Relaxed surfaces of ZnNiAl4 (R-3m)

Miller indices refer to the conventional cell with roughly a = 4.1 Å, c = 40.0 Å. A slab's termination, or an adsorbate's site, needn't be the most stable one. Unless it was free, the lattice is the bulk crystal's, which may come from another functional.

A (0001) slab (8 Al, 2 Ni and 2 Zn atoms), relaxed in PBEsol:
12
Lattice="4.0619 0 0 -2.0309 3.5177 0 0 0 25.7096" pbc="T T F"
Al 0 0 7.183
Zn 0 2.345 7.851
Al 2.031 1.173 8.894
Al 0 2.345 10.55
Ni 2.031 1.173 11.264
Al 0 0 12.018
Al 2.031 1.173 13.691
Ni 0 0 14.446
Al 0 2.345 15.16
Al 0 0 16.816
Zn 0 2.345 17.859
Al 2.031 1.173 18.526

A (10-14) slab (32 Al, 8 Ni and 8 Zn atoms), relaxed in PBEsol:
48
Lattice="4.0619 0 0 0 14.2208 0 0 0 25.7485" pbc="T T F"
Al 2.031 3.579 7.091
Al 0 13.967 7.18
Al 0 7.435 7.276
Al 2.031 10.696 7.383
Zn 2.031 1.145 7.639
Zn 0 4.857 7.643
Ni 2.031 8.403 8.031
Ni 0 11.824 8.035
Al 0 2.359 8.592
Al 2.031 6.107 8.578
Al 2.031 12.942 8.811
Al 0 9.57 8.854
Al 0 4.781 10.236
Al 2.031 1.051 10.315
Al 2.031 8.519 10.418
Al 0 11.864 10.445
Zn 0 2.373 11.158
Zn 2.031 5.998 11.18
Ni 2.031 13.063 11.229
Ni 0 9.569 11.303
Al 2.031 3.596 12.028
Al 0 7.319 12.03
Al 0 14.116 12.038
Al 2.031 10.761 12.063
Al 0 2.261 13.719
Al 2.031 5.984 13.721
Al 0 9.685 13.71
Al 2.031 13.04 13.685
Ni 0 0.011 14.445
Ni 2.031 10.738 14.519
Zn 2.031 3.582 14.569
Zn 0 7.207 14.591
Al 2.031 1.061 15.33
Al 0 11.937 15.304
Al 2.031 8.529 15.433
Al 0 4.799 15.513
Al 0 0.01 16.894
Al 2.031 10.859 16.938
Al 2.031 3.473 17.171
Al 0 7.221 17.157
Ni 2.031 1.177 17.718
Ni 0 11.977 17.713
Zn 0 4.723 18.105
Zn 2.031 8.436 18.11
Al 2.031 13.105 18.365
Al 0 2.145 18.473
Al 0 9.834 18.568
Al 2.031 6.001 18.658

A (10-17) slab (32 Al, 8 Ni and 8 Zn atoms), relaxed in PBEsol:
48
Lattice="4.0619 0 0 -2.0309 15.7355 0 0 0 26.1304" pbc="T T F"
Al 0 14.931 7.179
Zn 0 0.656 7.344
Al 2.032 11.605 7.939
Al 2.031 2.002 7.974
Ni 0.001 12.887 8.323
Al 0 8.352 8.485
Al 2.03 4.491 8.929
Al 2.031 14.112 8.877
Ni 2.031 9.469 9
Zn -0.001 5.898 9.399
Al 0 10.795 9.561
Al -0.001 0.971 9.934
Al 2.03 7.332 10.052
Zn 2.03 2.406 10.516
Al 0 13.377 10.691
Al 0 3.825 10.955
Ni 2.031 14.699 11.226
Al 2.031 10.069 11.307
Al 2.031 0.146 11.84
Al 0 6.424 11.987
Ni 0 11.289 11.958
Al 2.032 12.603 12.486
Zn 2.03 7.757 12.654
Al 2.031 2.836 13.022
Al 0 9.23 13.109
Zn 0.001 4.309 13.476
Al 2.03 15.198 13.644
Al 2.031 5.642 14.144
Ni 2.031 0.777 14.172
Al 0 11.919 14.29
Al 0 1.997 14.823
Ni 2.031 13.102 14.904
Al 2.031 8.241 15.175
Al 0 14.424 15.439
Zn 0.001 9.66 15.614
Al 0 4.734 16.078
Al 2.031 11.094 16.197
Al 2.031 1.271 16.57
Zn 2.032 6.167 16.732
Ni 0 2.596 17.131
Al 0.001 7.575 17.202
Al 2.031 13.689 17.253
Al 2.031 3.713 17.645
Ni -0.001 14.914 17.807
Al -0.001 0.461 18.191
Al 0 10.063 18.156
Zn 2.031 11.41 18.786
Al 0 12.87 18.951
